Relaxed surfaces of CsRuIr2As3 (C2)

Miller indices refer to the conventional cell with roughly a = 17.0 Å, b = 5.7 Å, c = 8.1 Å, beta = 110.4°. A slab's termination, or an adsorbate's site, needn't be the most stable one. Unless it was free, the lattice is the bulk crystal's, which may come from another functional.

A (001) slab (12 As, 4 Cs, 8 Ir and 4 Ru atoms), relaxed in r2SCAN:
28
Lattice="5.6673 0 0 2.8337 8.5148 0 0 0 31.6373" pbc="T T F"
Cs 1.432 4.276 8.554
As 1.396 1.371 10.628
As 4.268 4.303 10.634
As 7.08 7.156 10.629
Ir 2.831 0.027 12.037
Ru 5.666 0.006 12.031
Ir 2.829 2.849 11.983
Ir 5.669 2.849 11.98
Ir 2.826 5.695 11.984
Ru 5.667 5.715 11.989
As 7.062 4.295 13.341
As 4.27 1.435 13.374
As 4.248 7.094 13.381
Cs 1.427 1.624 15.803
Cs 7.094 6.913 15.834
As 4.248 1.442 18.256
As 7.062 4.241 18.296
As 4.27 7.102 18.263
Ru 2.832 0.016 19.606
Ru 5.667 2.822 19.648
Ir 8.498 8.51 19.6
Ir 2.826 2.842 19.653
Ir 2.829 5.687 19.654
Ir 5.669 5.688 19.657
As 1.413 1.381 21.008
As 4.268 4.234 21.003
As 7.063 7.166 21.009
Cs 1.432 4.261 23.083

A (001) slab (12 As, 4 Cs, 8 Ir and 4 Ru atoms), relaxed in r2SCAN with the first 11 atoms held:
28
Lattice="5.6673 0 0 2.8337 8.5148 0 0 0 29.2341" pbc="T T F"
Cs 1.427 1.625 13.376
Cs 7.094 6.912 13.402
As 4.25 1.457 15.838
As 4.268 7.121 15.832
As 7.062 4.24 15.862
Ru 2.832 0.029 17.186
Ir 5.666 0.009 17.185
Ru 5.665 2.838 17.234
Ir 2.832 2.859 17.235
Ir 2.833 5.691 17.21
Ir 5.664 5.691 17.21
As 1.399 1.409 8.229
As 4.262 4.291 8.22
As 7.083 7.119 8.234
Ir 2.832 0.026 9.623
Ru 5.668 0.005 9.614
Ir 2.831 2.853 9.602
Ir 5.663 2.853 9.598
Ir 2.83 5.682 9.603
Ru 5.662 5.703 9.593
As 4.27 1.426 10.982
As 7.058 4.292 10.966
As 4.25 7.098 10.985
As 7.062 7.142 18.548
As 1.416 1.41 18.579
As 4.269 4.262 18.585
Cs 7.096 4.461 20.645
Cs 4.253 1.253 20.668

A (001) slab (12 As, 4 Cs, 8 Ir and 4 Ru atoms), relaxed in RPBE:
28
Lattice="5.751 0 0 2.8755 8.6488 0 0 0 32.3612" pbc="T T F"
Cs 1.452 4.331 8.67
As 1.415 1.369 10.789
As 4.328 4.351 10.793
As 7.185 7.254 10.789
Ir 2.872 0.007 12.214
Ir 2.871 2.873 12.154
Ir 5.75 2.872 12.152
Ir 2.869 5.768 12.157
Ru 5.749 5.788 12.157
Ru 2.874 8.635 12.209
As 7.164 4.345 13.518
As 4.331 1.438 13.564
As 4.311 7.186 13.572
Cs 1.452 1.747 16.163
Cs 7.202 6.893 16.197
As 4.312 1.454 18.79
As 7.167 4.296 18.843
As 4.33 7.201 18.798
Ru 2.874 0.004 20.149
Ir 2.872 8.633 20.15
Ir 2.871 2.871 20.207
Ru 5.751 2.852 20.2
Ir 2.872 5.767 20.207
Ir 5.751 5.768 20.21
As 1.436 1.386 21.572
As 4.331 4.289 21.569
As 7.166 7.271 21.573
Cs 1.455 4.309 23.692

A (001) slab with CO added as an adsorbate (24 As, 1 C, 8 Cs, 16 Ir, 1 O and 8 Ru atoms), relaxed in RPBE with the first 30 atoms held:
58
Lattice="2.8755 8.6488 0 -11.502 0 0 0 0 32.3612" pbc="T T F"
Cs -10.05 4.331 7.42
Cs -4.299 4.331 7.42
As -10.087 1.369 9.539
As -4.336 1.369 9.539
As -7.174 4.351 9.543
As -1.423 4.351 9.543
As -4.317 7.254 9.539
As 1.434 7.254 9.539
Ir -8.631 2.873 10.904
Ir -5.752 2.872 10.902
Ir -2.88 2.873 10.904
Ir -0.001 2.872 10.902
Ir -8.633 5.768 10.907
Ru -5.753 5.788 10.907
Ir -2.882 5.768 10.907
Ru -0.002 5.788 10.907
Ir -8.63 0.007 10.964
Ir -2.879 0.007 10.964
Ru -8.628 8.635 10.959
Ru -2.877 8.635 10.959
As -7.171 1.438 12.314
As -1.42 1.438 12.314
As -4.338 4.345 12.268
As 1.413 4.345 12.268
As -7.191 7.186 12.322
As -1.44 7.186 12.322
Cs -10.05 1.747 14.913
Cs -4.299 1.747 14.913
Cs -4.3 6.893 14.947
Cs 1.451 6.893 14.947
As -7.199 1.532 17.485
As -4.366 4.296 17.543
As -7.25 7.223 17.529
As -1.365 7.272 17.502
As 1.343 4.272 17.74
As -1.371 1.55 17.764
Ir -5.747 0.036 18.819
Ir -2.931 5.859 18.804
Ru -5.71 8.646 18.775
Ru -2.861 0.049 18.94
Ru -5.773 2.893 18.936
Ir -5.783 5.793 18.89
Ir -11.449 0.003 19.029
Ir -8.659 2.864 19.027
Ir -2.915 2.966 19.029
Ir -8.671 5.788 18.993
Ir -0.04 5.811 19.022
Ru -0.04 2.846 19.578
As -4.336 7.295 20.239
As -4.372 1.416 20.316
As -7.166 4.331 20.318
As -1.64 4.611 20.409
As 1.398 7.299 20.383
As -9.765 1.193 20.456
C -0.584 2.295 21.261
O -0.896 2.037 22.378
Cs -4.391 4.288 22.524
Cs -9.947 4.487 22.598

A (001) slab with CO added as an adsorbate (24 As, 1 C, 8 Cs, 16 Ir, 1 O and 8 Ru atoms), relaxed in RPBE with the first 30 atoms held:
58
Lattice="2.8755 8.6488 0 -11.502 0 0 0 0 32.3612" pbc="T T F"
Cs -10.05 4.331 7.42
Cs -4.299 4.331 7.42
As -10.087 1.369 9.539
As -4.336 1.369 9.539
As -7.174 4.351 9.543
As -1.423 4.351 9.543
As -4.317 7.254 9.539
As 1.434 7.254 9.539
Ir -8.631 2.873 10.904
Ir -5.752 2.872 10.902
Ir -2.88 2.873 10.904
Ir -0.001 2.872 10.902
Ir -8.633 5.768 10.907
Ru -5.753 5.788 10.907
Ir -2.882 5.768 10.907
Ru -0.002 5.788 10.907
Ir -8.63 0.007 10.964
Ir -2.879 0.007 10.964
Ru -8.628 8.635 10.959
Ru -2.877 8.635 10.959
As -7.171 1.438 12.314
As -1.42 1.438 12.314
As -4.338 4.345 12.268
As 1.413 4.345 12.268
As -7.191 7.186 12.322
As -1.44 7.186 12.322
Cs -10.05 1.747 14.913
Cs -4.299 1.747 14.913
Cs -4.3 6.893 14.947
Cs 1.451 6.893 14.947
As -7.185 1.426 17.479
As -7.165 7.232 17.466
As -4.233 4.318 17.554
As 1.337 4.263 17.563
As -1.505 1.409 17.711
As -1.32 7.276 17.806
Ru -8.631 0.01 18.849
Ru -5.782 2.919 18.802
Ir -8.57 5.714 18.798
Ir -8.642 2.866 18.872
Ir -5.722 5.776 18.857
Ir -8.621 8.603 18.949
Ir -5.765 0.051 18.992
Ru -0.024 2.837 19.005
Ir -2.843 5.773 19.007
Ir -2.91 2.876 19.074
Ir 0.077 5.736 19.08
Ru -0.021 8.636 19.573
As -7.159 4.294 20.228
As -10.017 1.387 20.309
As -4.391 7.271 20.3
As -4.583 1.688 20.446
As -1.408 4.282 20.411
As 1.748 7.048 20.431
C -0.566 8.073 21.262
O -0.864 7.735 22.354
Cs -10 4.164 22.528
Cs -4.287 4.57 22.546

A (001) slab (24 As, 8 Cs, 16 Ir and 8 Ru atoms), relaxed in RPBE with the first 30 atoms held:
56
Lattice="2.8755 8.6488 0 -11.502 0 0 0 0 32.3612" pbc="T T F"
Cs -10.05 4.331 7.42
Cs -4.299 4.331 7.42
As -10.087 1.369 9.539
As -4.336 1.369 9.539
As -7.174 4.351 9.543
As -1.423 4.351 9.543
As -4.317 7.254 9.539
As 1.434 7.254 9.539
Ir -8.631 2.873 10.904
Ir -5.752 2.872 10.902
Ir -2.88 2.873 10.904
Ir -0.001 2.872 10.902
Ir -8.633 5.768 10.907
Ru -5.753 5.788 10.907
Ir -2.882 5.768 10.907
Ru -0.002 5.788 10.907
Ir -8.63 0.007 10.964
Ir -2.879 0.007 10.964
Ru -8.628 8.635 10.959
Ru -2.877 8.635 10.959
As -7.171 1.438 12.314
As -1.42 1.438 12.314
As -4.338 4.345 12.268
As 1.413 4.345 12.268
As -7.191 7.186 12.322
As -1.44 7.186 12.322
Cs -10.05 1.747 14.913
Cs -4.299 1.747 14.913
Cs -4.3 6.893 14.947
Cs 1.451 6.893 14.947
As -7.187 1.455 17.549
As -1.434 1.454 17.551
As -4.333 4.296 17.597
As 1.417 4.297 17.599
As -7.167 7.205 17.558
As -1.414 7.204 17.558
Ru -8.624 0.006 18.913
Ru -2.872 0.005 18.914
Ir -8.625 8.634 18.909
Ir -2.875 8.634 18.906
Ir -8.629 2.874 18.962
Ru -5.747 2.855 18.959
Ir -2.878 2.874 18.96
Ru 0.004 2.855 18.963
Ir -8.627 5.768 18.965
Ir -5.747 5.768 18.964
Ir -2.876 5.767 18.963
Ir 0.005 5.768 18.967
As -10.062 1.389 20.332
As -4.313 1.389 20.329
As -7.167 4.29 20.324
As -1.418 4.29 20.325
As -4.331 7.27 20.329
As 1.42 7.27 20.332
Cs -10.042 4.315 22.448
Cs -4.295 4.314 22.447
